Relaxed structures: amorphous GaTaO4 on 4H-SiC

The learned potential PET-MAD made the insulator by melting and quenching. DFT then relaxed each cell, the stacks only partly.

A periodic stack with two interfaces, and hydrogen caps where the channel is cut (C120Ga17H24O80Si120Ta17), relaxed in r2SCAN:
378
Lattice="9.2284 5.328 0 -9.2284 5.328 0 0 0 45.3518" pbc="T T T"
Si 1.553 2.645 0.03
Si -3.062 5.29 0.014
Si -0.012 5.312 0.013
Si 6.159 5.333 0.04
Si 4.604 7.98 0.018
Si -0.005 10.627 0.032
Si -1.482 2.653 0.055
C -3.052 1.781 0.611
C -7.675 4.436 0.599
C -4.614 4.438 0.607
C -1.528 4.424 0.648
C 1.534 4.436 0.614
C 4.612 4.437 0.586
C -6.13 7.114 0.628
C -3.087 7.081 0.594
C -0.028 7.104 0.59
C 3.072 7.099 0.644
C 0.018 1.754 0.671
C -1.548 9.758 0.652
Si -3.07 1.776 2.515
Si 0.004 1.771 2.534
Si -7.683 4.438 2.497
Si -4.617 4.441 2.503
Si -1.534 4.437 2.53
Si 1.538 4.44 2.507
Si 4.609 4.437 2.499
Si -6.145 7.106 2.509
Si -3.08 7.098 2.502
Si -0.007 7.104 2.498
Si 3.073 7.103 2.511
Si -1.539 9.764 2.526
C -1.538 0.888 3.142
C 1.538 0.888 3.142
C -6.152 3.552 3.142
C -3.076 3.552 3.142
C 0 3.552 3.142
C 3.076 3.552 3.142
C 6.152 3.552 3.142
C -4.614 6.216 3.142
C -1.538 6.216 3.142
C 1.538 6.216 3.142
C 4.614 6.216 3.142
C 0 8.88 3.142
Si -1.538 0.888 5.036
Si 1.538 0.888 5.036
Si -6.152 3.552 5.036
Si -3.076 3.552 5.036
Si 0 3.552 5.036
Si 3.076 3.552 5.036
Si 6.152 3.552 5.036
Si -4.614 6.216 5.036
Si -1.538 6.216 5.036
Si 1.538 6.216 5.036
Si 4.614 6.216 5.036
Si 0 8.88 5.036
C -3.076 1.776 5.666
C 0 1.776 5.666
C 3.076 1.776 5.666
C -7.69 4.44 5.666
C -4.614 4.44 5.666
C -1.538 4.44 5.666
C 1.538 4.44 5.666
C 4.614 4.44 5.666
C 7.69 4.44 5.666
C -3.076 7.104 5.666
C 0 7.104 5.666
C 3.076 7.104 5.666
Si -3.076 1.776 7.554
Si 0 1.776 7.554
Si 3.076 1.776 7.554
Si -7.69 4.44 7.554
Si -4.614 4.44 7.554
Si -1.538 4.44 7.554
Si 1.538 4.44 7.554
Si 4.614 4.44 7.554
Si 7.69 4.44 7.554
Si -3.076 7.104 7.554
Si 0 7.104 7.554
Si 3.076 7.104 7.554
C 0 0 8.178
C -4.614 2.664 8.178
C -1.538 2.664 8.178
C 1.538 2.664 8.178
C 4.614 2.664 8.178
C -6.152 5.328 8.178
C -3.076 5.328 8.178
C 0 5.328 8.178
C 3.076 5.328 8.178
C 6.152 5.328 8.178
C -1.538 7.992 8.178
C 1.538 7.992 8.178
Si 0 0 10.071
Si -4.614 2.664 10.071
Si -1.538 2.664 10.071
Si 1.538 2.664 10.071
Si 4.614 2.664 10.071
Si -6.152 5.328 10.071
Si -3.076 5.328 10.071
Si 0 5.328 10.071
Si 3.076 5.328 10.071
Si 6.152 5.328 10.071
Si -1.538 7.992 10.071
Si 1.538 7.992 10.071
C -3.076 1.776 10.702
C 0 1.776 10.702
C 3.076 1.776 10.702
C -7.69 4.44 10.702
C -4.614 4.44 10.702
C -1.538 4.44 10.702
C 1.538 4.44 10.702
C 4.614 4.44 10.702
C 7.69 4.44 10.702
C -3.076 7.104 10.702
C 0 7.104 10.702
C 3.076 7.104 10.702
H -3.076 1.776 11.772
H 0 1.776 11.772
H 3.076 1.776 11.772
H -7.69 4.44 11.772
H -4.614 4.44 11.772
H -1.538 4.44 11.772
H 1.538 4.44 11.772
H 4.614 4.44 11.772
H 7.69 4.44 11.772
H -3.076 7.104 11.772
H 0 7.104 11.772
H 3.076 7.104 11.772
H -3.076 1.776 15.632
H 0 1.776 15.632
H 3.076 1.776 15.632
H -7.69 4.44 15.632
H -4.614 4.44 15.632
H -1.538 4.44 15.632
H 1.538 4.44 15.632
H 4.614 4.44 15.632
H 7.69 4.44 15.632
H -3.076 7.104 15.632
H 0 7.104 15.632
H 3.076 7.104 15.632
C -3.076 1.776 16.702
C 0 1.776 16.702
C 3.076 1.776 16.702
C -7.69 4.44 16.702
C -4.614 4.44 16.702
C -1.538 4.44 16.702
C 1.538 4.44 16.702
C 4.614 4.44 16.702
C 7.69 4.44 16.702
C -3.076 7.104 16.702
C 0 7.104 16.702
C 3.076 7.104 16.702
Si 0 0 17.333
Si -4.614 2.664 17.333
Si -1.538 2.664 17.333
Si 1.538 2.664 17.333
Si 4.614 2.664 17.333
Si -6.152 5.328 17.333
Si -3.076 5.328 17.333
Si 0 5.328 17.333
Si 3.076 5.328 17.333
Si 6.152 5.328 17.333
Si -1.538 7.992 17.333
Si 1.538 7.992 17.333
C 0 0 19.227
C -4.614 2.664 19.227
C -1.538 2.664 19.227
C 1.538 2.664 19.227
C 4.614 2.664 19.227
C -6.152 5.328 19.227
C -3.076 5.328 19.227
C 0 5.328 19.227
C 3.076 5.328 19.227
C 6.152 5.328 19.227
C -1.538 7.992 19.227
C 1.538 7.992 19.227
Si -3.076 1.776 19.85
Si 0 1.776 19.85
Si 3.076 1.776 19.85
Si -7.69 4.44 19.85
Si -4.614 4.44 19.85
Si -1.538 4.44 19.85
Si 1.538 4.44 19.85
Si 4.614 4.44 19.85
Si 7.69 4.44 19.85
Si -3.076 7.104 19.85
Si 0 7.104 19.85
Si 3.076 7.104 19.85
C -3.076 1.776 21.738
C 0 1.776 21.738
C 3.076 1.776 21.738
C -7.69 4.44 21.738
C -4.614 4.44 21.738
C -1.538 4.44 21.738
C 1.538 4.44 21.738
C 4.614 4.44 21.738
C 7.69 4.44 21.738
C -3.076 7.104 21.738
C 0 7.104 21.738
C 3.076 7.104 21.738
Si -1.538 0.888 22.369
Si 1.538 0.888 22.369
Si -6.152 3.552 22.369
Si -3.076 3.552 22.369
Si 0 3.552 22.369
Si 3.076 3.552 22.369
Si 6.152 3.552 22.369
Si -4.614 6.216 22.369
Si -1.538 6.216 22.369
Si 1.538 6.216 22.369
Si 4.614 6.216 22.369
Si 0 8.88 22.369
C -1.538 0.888 24.262
C 1.538 0.888 24.262
C -6.152 3.552 24.262
C -3.076 3.552 24.262
C 0 3.552 24.262
C 3.076 3.552 24.262
C 6.152 3.552 24.262
C -4.614 6.216 24.262
C -1.538 6.216 24.262
C 1.538 6.216 24.262
C 4.614 6.216 24.262
C 0 8.88 24.262
Si -3.089 1.787 24.89
Si 0.001 1.772 24.881
Si -4.612 4.439 24.902
Si -1.536 4.444 24.905
Si 1.541 4.441 24.889
Si 4.614 4.443 24.867
Si -7.691 4.453 24.913
Si -6.153 7.102 24.888
Si -3.073 7.1 24.886
Si 0.002 7.1 24.874
Si 3.073 7.096 24.913
Si -1.541 9.762 24.895
C -0.005 1.774 26.741
C 4.622 4.453 26.744
C 0 7.096 26.746
C -3.116 1.813 26.777
C 3.081 1.793 26.784
C -4.614 4.448 26.789
C 1.551 4.434 26.774
C -7.698 4.481 26.845
C -1.526 4.454 26.825
C -3.07 7.095 26.77
C 3.051 7.086 26.832
C -1.559 9.751 26.791
Si 4.636 2.687 27.325
Si 6.135 5.363 27.33
Si -1.539 2.656 27.356
Si 1.516 2.653 27.398
Si -3.075 5.328 27.447
Si 0.037 5.331 27.39
Si 3.097 5.284 27.435
Si -6.123 5.37 27.417
Si 9.163 5.363 27.449
Si -1.527 7.958 27.401
Si 1.494 8.005 27.376
Si 4.557 8.021 27.484
O -1.552 2.535 28.963
O 1.474 2.68 29.015
O 4.721 2.728 28.98
O 6.027 5.494 28.982
O 8.847 5.475 29.047
O -1.367 7.738 29.025
O 1.359 8.109 29.024
O 3.202 4.995 29.094
O -5.979 5.397 29.107
O -3.122 5.401 29.088
O 0.249 5.393 29.063
O 4.317 8.108 29.114
Ga 1.582 4.234 29.919
Ga 2.853 8.929 29.854
Ga -4.43 6.4 29.956
Ta -1.642 1.105 30.277
Ta 4.992 4.431 30.441
Ta -0.151 7.032 30.396
O 1.565 6.753 31.095
O 6.63 4.983 31.203
O -2.421 2.554 31.263
O -4.273 8.046 31.327
O -7.037 4.19 31.426
O -0.383 8.563 31.442
O -0.14 0.871 31.51
Ga -2.607 4.338 31.496
O -1.245 5.781 31.475
O -4.091 5.513 31.612
O 4.087 5.47 31.603
O 1.61 4.103 31.697
Ga 2.368 5.646 32.317
Ta 0.599 10.013 32.255
Ga -4.128 6.997 32.85
O -2.343 4.297 33.404
Ga -1.243 5.863 33.48
O -7.626 5.537 33.685
O 0.499 6.446 33.674
O -2.486 7.249 33.799
O -0.636 9.54 33.797
O -5.533 7.324 33.902
O 2.937 5.893 34.112
O -0.473 2.133 34.457
O 5.425 4.118 34.603
O 1.785 3.542 34.83
Ta 1.293 1.583 34.876
O 5.763 7.183 34.86
Ta -1.923 8.948 34.93
Ta -2.097 3.162 35.048
Ga 4.596 5.788 35.001
Ta 1.149 5.33 35.113
O -0.664 4.746 35.184
Ga 3.752 3.149 35.318
O 2.855 1.762 36.244
O -3.153 4.369 36.212
O -1.172 7.857 36.229
O 7.389 5.089 36.262
O 0.684 0.636 36.413
O 3.807 4.69 36.416
O -1.447 2.544 36.813
O 1.421 5.942 36.796
Ta -1.069 0.88 37.589
Ga -7.036 6.32 37.78
Ga 2.746 5.211 37.954
Ga -1.134 8.335 38.012
Ta -3.078 4.644 38.08
O 3.524 6.818 38.389
O -2.906 8.614 38.35
O -6.343 4.796 38.483
O -3.862 6.248 38.579
O 0.563 1.665 38.682
O -1.381 4.691 38.729
O -0.421 9.932 38.685
O 6.645 6.371 38.764
O 3.007 2.314 38.91
O -0.199 7.18 39.001
O -4.031 3.356 39.052
O 1.405 4.468 39.136
O 4.237 4.618 39.24
Ta -4.346 8.072 39.35
Ta 4.927 6.532 39.58
Ta -0.037 5.663 40.01
Ta 1.303 2.734 40.186
Ta -5.859 4.123 40.181
Ga 0.048 10.108 40.516
O 1.642 9.304 40.782
O 3.991 7.675 40.943
O -5.22 5.55 41.126
O -3.788 8.083 41.123
O 0.317 1.203 41.185
O -0.01 3.783 41.176
O -1.558 5.823 41.217
O 1.239 6.272 41.203
O 5.478 5.645 41.334
O 2.643 2.597 41.422
O -1.423 9.491 41.366
O -2.731 3.137 41.677
Ga 5.275 7.193 42.36
Ta 6.381 3.877 42.454
Ta -1.649 4.402 42.458
Ga -5.624 6.813 42.569
Ga 0.167 1.595 42.994
Ga 1.534 6.253 42.965
O -4.556 8.005 43.616
O -1.235 2.724 43.729
O -2.848 5.154 43.718
O -0.045 5.281 43.678
O 6.138 5.337 43.722
O 2.971 5.384 43.686
O -6.099 5.476 43.694
O 1.465 7.894 43.717
O -1.844 8.191 43.702
O 1.539 2.515 43.753
O 9.107 5.337 43.766
O 4.6 7.979 43.766
Si -6.143 5.348 45.307
Si 3.066 5.337 45.316
Si -4.613 7.986 45.307
Si -1.576 8.006 45.343
Si 1.537 7.991 45.327

A periodic stack with two interfaces, and hydrogen caps where the channel is cut (C120Ga17H24O80Si120Ta17), relaxed in r2SCAN:
378
Lattice="9.2284 5.328 0 -9.2284 5.328 0 0 0 45.1313" pbc="T T T"
Si -1.526 2.629 0.004
Si 1.504 2.645 0.032
Si -6.171 5.298 0.034
Si -3.058 5.305 0.015
Si 3.052 5.31 -0.004
Si -1.537 7.945 0.043
Si 1.575 7.975 0.028
Si 0.003 10.614 0.028
Si 0.021 5.297 0.051
C 4.595 4.387 0.537
C -0.011 1.739 0.645
C -4.605 4.434 0.627
C -1.527 4.413 0.633
C -6.174 7.08 0.597
C -3.084 7.076 0.613
C 0.022 7.083 0.619
C 3.102 7.089 0.633
C 6.15 7.075 0.579
C -1.549 9.729 0.643
C 1.539 4.415 0.661
C 1.54 9.737 0.655
Si -0.004 1.769 2.521
Si 3.073 1.774 2.5
Si -4.611 4.439 2.514
Si -1.536 4.434 2.52
Si 1.539 4.435 2.528
Si 4.61 4.425 2.472
Si -3.082 7.101 2.506
Si 0.007 7.102 2.52
Si 3.085 7.103 2.515
Si 6.151 7.097 2.494
Si -1.542 9.761 2.516
Si 1.538 9.761 2.527
C -1.538 0.888 3.142
C 1.538 0.888 3.142
C -6.152 3.552 3.142
C -3.076 3.552 3.142
C 0 3.552 3.142
C 3.076 3.552 3.142
C 6.152 3.552 3.142
C -4.614 6.216 3.142
C -1.538 6.216 3.142
C 1.538 6.216 3.142
C 4.614 6.216 3.142
C 0 8.88 3.142
Si -1.538 0.888 5.036
Si 1.538 0.888 5.036
Si -6.152 3.552 5.036
Si -3.076 3.552 5.036
Si 0 3.552 5.036
Si 3.076 3.552 5.036
Si 6.152 3.552 5.036
Si -4.614 6.216 5.036
Si -1.538 6.216 5.036
Si 1.538 6.216 5.036
Si 4.614 6.216 5.036
Si 0 8.88 5.036
C -3.076 1.776 5.666
C 0 1.776 5.666
C 3.076 1.776 5.666
C -7.69 4.44 5.666
C -4.614 4.44 5.666
C -1.538 4.44 5.666
C 1.538 4.44 5.666
C 4.614 4.44 5.666
C 7.69 4.44 5.666
C -3.076 7.104 5.666
C 0 7.104 5.666
C 3.076 7.104 5.666
Si -3.076 1.776 7.554
Si 0 1.776 7.554
Si 3.076 1.776 7.554
Si -7.69 4.44 7.554
Si -4.614 4.44 7.554
Si -1.538 4.44 7.554
Si 1.538 4.44 7.554
Si 4.614 4.44 7.554
Si 7.69 4.44 7.554
Si -3.076 7.104 7.554
Si 0 7.104 7.554
Si 3.076 7.104 7.554
C 0 0 8.178
C -4.614 2.664 8.178
C -1.538 2.664 8.178
C 1.538 2.664 8.178
C 4.614 2.664 8.178
C -6.152 5.328 8.178
C -3.076 5.328 8.178
C 0 5.328 8.178
C 3.076 5.328 8.178
C 6.152 5.328 8.178
C -1.538 7.992 8.178
C 1.538 7.992 8.178
Si 0 0 10.071
Si -4.614 2.664 10.071
Si -1.538 2.664 10.071
Si 1.538 2.664 10.071
Si 4.614 2.664 10.071
Si -6.152 5.328 10.071
Si -3.076 5.328 10.071
Si 0 5.328 10.071
Si 3.076 5.328 10.071
Si 6.152 5.328 10.071
Si -1.538 7.992 10.071
Si 1.538 7.992 10.071
C -3.076 1.776 10.702
C 0 1.776 10.702
C 3.076 1.776 10.702
C -7.69 4.44 10.702
C -4.614 4.44 10.702
C -1.538 4.44 10.702
C 1.538 4.44 10.702
C 4.614 4.44 10.702
C 7.69 4.44 10.702
C -3.076 7.104 10.702
C 0 7.104 10.702
C 3.076 7.104 10.702
H -3.076 1.776 11.772
H 0 1.776 11.772
H 3.076 1.776 11.772
H -7.69 4.44 11.772
H -4.614 4.44 11.772
H -1.538 4.44 11.772
H 1.538 4.44 11.772
H 4.614 4.44 11.772
H 7.69 4.44 11.772
H -3.076 7.104 11.772
H 0 7.104 11.772
H 3.076 7.104 11.772
H -3.076 1.776 15.632
H 0 1.776 15.632
H 3.076 1.776 15.632
H -7.69 4.44 15.632
H -4.614 4.44 15.632
H -1.538 4.44 15.632
H 1.538 4.44 15.632
H 4.614 4.44 15.632
H 7.69 4.44 15.632
H -3.076 7.104 15.632
H 0 7.104 15.632
H 3.076 7.104 15.632
C -3.076 1.776 16.702
C 0 1.776 16.702
C 3.076 1.776 16.702
C -7.69 4.44 16.702
C -4.614 4.44 16.702
C -1.538 4.44 16.702
C 1.538 4.44 16.702
C 4.614 4.44 16.702
C 7.69 4.44 16.702
C -3.076 7.104 16.702
C 0 7.104 16.702
C 3.076 7.104 16.702
Si 0 0 17.333
Si -4.614 2.664 17.333
Si -1.538 2.664 17.333
Si 1.538 2.664 17.333
Si 4.614 2.664 17.333
Si -6.152 5.328 17.333
Si -3.076 5.328 17.333
Si 0 5.328 17.333
Si 3.076 5.328 17.333
Si 6.152 5.328 17.333
Si -1.538 7.992 17.333
Si 1.538 7.992 17.333
C 0 0 19.227
C -4.614 2.664 19.227
C -1.538 2.664 19.227
C 1.538 2.664 19.227
C 4.614 2.664 19.227
C -6.152 5.328 19.227
C -3.076 5.328 19.227
C 0 5.328 19.227
C 3.076 5.328 19.227
C 6.152 5.328 19.227
C -1.538 7.992 19.227
C 1.538 7.992 19.227
Si -3.076 1.776 19.85
Si 0 1.776 19.85
Si 3.076 1.776 19.85
Si -7.69 4.44 19.85
Si -4.614 4.44 19.85
Si -1.538 4.44 19.85
Si 1.538 4.44 19.85
Si 4.614 4.44 19.85
Si 7.69 4.44 19.85
Si -3.076 7.104 19.85
Si 0 7.104 19.85
Si 3.076 7.104 19.85
C -3.076 1.776 21.738
C 0 1.776 21.738
C 3.076 1.776 21.738
C -7.69 4.44 21.738
C -4.614 4.44 21.738
C -1.538 4.44 21.738
C 1.538 4.44 21.738
C 4.614 4.44 21.738
C 7.69 4.44 21.738
C -3.076 7.104 21.738
C 0 7.104 21.738
C 3.076 7.104 21.738
Si -1.538 0.888 22.369
Si 1.538 0.888 22.369
Si -6.152 3.552 22.369
Si -3.076 3.552 22.369
Si 0 3.552 22.369
Si 3.076 3.552 22.369
Si 6.152 3.552 22.369
Si -4.614 6.216 22.369
Si -1.538 6.216 22.369
Si 1.538 6.216 22.369
Si 4.614 6.216 22.369
Si 0 8.88 22.369
C -1.538 0.888 24.262
C 1.538 0.888 24.262
C -6.152 3.552 24.262
C -3.076 3.552 24.262
C 0 3.552 24.262
C 3.076 3.552 24.262
C 6.152 3.552 24.262
C -4.614 6.216 24.262
C -1.538 6.216 24.262
C 1.538 6.216 24.262
C 4.614 6.216 24.262
C 0 8.88 24.262
Si -3.078 1.776 24.89
Si -0.001 1.776 24.869
Si 3.082 1.78 24.869
Si -4.613 4.44 24.86
Si -1.535 4.446 24.905
Si 4.612 4.44 24.895
Si 7.689 4.447 24.896
Si 1.531 4.452 24.913
Si -3.076 7.116 24.919
Si 0.004 7.103 24.914
Si 3.075 7.107 24.885
Si 1.539 9.764 24.88
C 0.004 1.799 26.733
C 3.085 1.801 26.743
C -4.614 4.46 26.722
C -3.083 1.795 26.776
C -7.68 4.446 26.762
C -1.543 4.464 26.812
C 4.603 4.462 26.783
C 7.69 4.481 26.768
C 0.015 7.117 26.818
C 3.083 7.128 26.779
C 1.522 4.484 26.85
C -3.075 7.148 26.866
Si 1.528 2.679 27.321
Si -6.145 5.347 27.315
Si 0.012 0.039 27.375
Si -4.609 2.699 27.355
Si -1.532 2.662 27.378
Si 4.586 2.713 27.436
Si -3.097 5.346 27.374
Si 3.089 5.372 27.418
Si 6.15 5.351 27.427
Si 1.566 8.009 27.415
Si -0.041 5.362 27.517
Si -1.501 8.055 27.451
O -1.503 2.545 28.964
O 1.62 2.57 28.953
O -4.721 2.83 29.019
O -3.297 5.242 29.004
O 6.06 5.331 29.038
O -9.079 5.354 28.988
O -6.026 5.431 28.976
O 4.362 2.823 29.133
O 3.208 5.489 29.072
O 1.635 8.045 29.11
O -1.313 8.162 29.052
O -0.172 5.403 29.188
Ga 0.115 9.065 29.786
Ta 2.803 1.706 30.128
Ga 4.823 4.537 30.097
Ta -4.314 4.278 30.28
Ga 2.928 6.902 30.326
Ga -1.338 2.668 30.684
O -2.798 3.753 31.139
Ta -0.201 5.614 31.134
O 1.359 1.206 31.245
O -5.228 5.756 31.238
O 1.374 6.457 31.31
O 0.103 3.663 31.356
O 5.963 3.846 31.437
O 4.047 5.648 31.444
O -1.565 6.938 31.409
O 3.707 8.303 31.411
O 3.027 3.039 31.533
O -0.133 9.243 31.579
O -1.379 1.456 32.02
Ta -1.756 8.636 32.261
Ta 1.431 2.505 32.666
Ga 3.583 4.806 33.007
Ga -5.268 5.782 33.114
O -3.563 5.428 33.203
O -0.578 5.507 33.174
Ga 4.09 7.912 33.185
O 1.862 4.233 33.42
O -6.693 6.746 33.73
Ta -1.743 1.625 33.821
O -3.392 2.384 33.776
O 7.627 5.02 33.843
O -5.917 4.149 33.917
O -0.105 2.73 34.041
O 4.632 3.641 34.021
O -2.019 7.909 34.036
Ga -2.18 6.038 34.108
O 3.428 6.431 34.101
Ga 0.2 4.604 34.576
O -1.488 5.002 35.536
O 0.963 9.868 35.527
Ga -0.775 10.154 35.54
Ta -3.681 8.525 35.582
O -3.455 6.681 35.679
Ta -6.378 4.439 35.792
O 1.365 5.289 35.8
O -1.48 1.225 35.904
Ta 2.949 6.142 36.097
O -4.394 4.285 36.201
O 4.582 5.051 36.253
O 2.711 7.99 36.395
O -1.965 9.103 36.456
O -6.306 6.006 36.797
Ta -2.898 5.084 37.006
O 4.567 2.868 37.239
Ga -2.081 1.725 37.597
O -2.224 3.52 37.739
O 2.942 5.874 37.982
O -1.839 6.587 38.157
Ga -1.438 8.394 38.153
Ta 4.269 4.587 38.375
O -4.186 5.793 38.381
O 5.662 6.192 38.352
Ta -5.921 6.902 38.545
O 2.801 3.383 38.76
O 0.018 9.217 38.791
O -1.254 0.926 39.05
O -7.578 6.16 39.01
O -2.994 8.86 39.089
Ga -3.203 6.97 39.547
Ta -8.907 5.31 40.03
O 4.578 5.017 40.242
Ta 6.314 5.806 40.228
O -5.166 6.965 40.328
O 0.167 1.707 41.112
O 7.791 4.766 41.071
O -3.089 2.004 41.155
O -7.611 4.477 41.165
O 1.36 4.422 41.334
O -2.79 6.79 41.289
O 2.908 7.319 41.292
O -1.457 4.296 41.549
O -4.613 4.526 41.544
O 0.098 6.875 41.494
Ta 0.107 3.22 42.138
Ta 1.685 6.133 42.123
Ga -4.459 6.42 42.088
Ta -6.229 3.694 42.218
Ga -1.394 6.137 42.328
Ga -3.041 3.503 42.364
Ga -1.476 9.666 42.858
O -4.689 7.658 43.401
O -1.505 2.716 43.477
O 1.29 2.71 43.543
O -4.587 2.825 43.457
O -6.215 5.154 43.529
O 6.247 5.171 43.459
O -2.958 5.29 43.478
O 0.052 5.318 43.515
O 2.841 5.417 43.517
O -1.511 7.906 43.503
O 1.756 7.958 43.492
O -0.027 10.504 43.545
Si -4.636 7.907 45.012
Si -4.603 2.662 45.114
Si 6.142 5.279 45.08
